Computed properties of HfTi4MoSi4 (P4/m)

HfTi4MoSi4 was derived from Hf5MoSi4 (P4/m; itself a constructed crystal) by replacing 80% of the Hf by Ti in an ordered pattern.

Method
VASP relaxed the cell in r2SCAN, with PBE PAW potentials (Si, Ti_sv, Mo_sv, Hf_pv), a 450 eV cutoff, Gaussian smearing of 0.1 eV. A copy was also relaxed with PBEsol (VASP), the machine-learned potential PET-OMat-S and mBEEF (VASP).

Computing times, on virtual CPUs of a shared Intel Xeon server
Method | k-points | One run
r2SCAN (VASP) | 5×5×9 | not given
r2SCAN (GPAW) | 5×5×9 | 7.1 min on 8 CPUs
PBEsol (VASP) | 5×5×9 | not given
SCAN (VASP) | 5×5×9 | not given
mBEEF (VASP) | 5×5×9 | not given
PET-OMat-S | n/a | under 1 s on 1 CPU
One run is the wall time to compute the 10-atom cell from scratch, at fixed geometry with those k-points, plus any analysis of its bands, orbitals and charges, which differs between methods.

mBEEF is a meta-GGA that was fitted to molecules, solids and adsorption together. The density of states is a broadened average over interpolated bands, and can be 20% or more from the value at the Fermi level itself.

Structure
The crystal is tetragonal (P4/m). Its primitive cell in extended XYZ format, in Å:
10
Lattice="6.7047 0 0 0 6.7047 0 0 0 3.4158" pbc="T T T"
Si 0.854 4.18 0
Si 5.851 2.525 0
Si 2.525 0.854 0
Si 4.18 5.851 0
Mo 3.352 3.352 0
Hf 0 0 0
Ti 1.206 2.24 1.708
Ti 5.499 4.464 1.708
Ti 4.464 1.206 1.708
Ti 2.24 5.499 1.708

Stability
At 0 K, PET-OMat-S finds no imaginary vibration in a supercell of 20 atoms. Its r2SCAN energy of mixing from Hf5MoSi4 and Ti5MoSi4 in the P4/m structure is +29 meV/atom.

Properties
Method | Formation energy (eV/atom) | Volume per atom (Å³) | Bulk modulus (GPa) | Density of states within 0.4 eV of E_F (states/eV per atom)
r2SCAN | −0.766 | 15.36 | n/a | 0.48
PBEsol | −0.801 | 15.04 | n/a | 0.51
PET-OMat-S | −0.721 | 15.54 | 153 | n/a
mBEEF | −0.691 | 15.14 | n/a | 0.50

It has no band gap in r2SCAN, and the states at the Fermi level are mainly Ti d.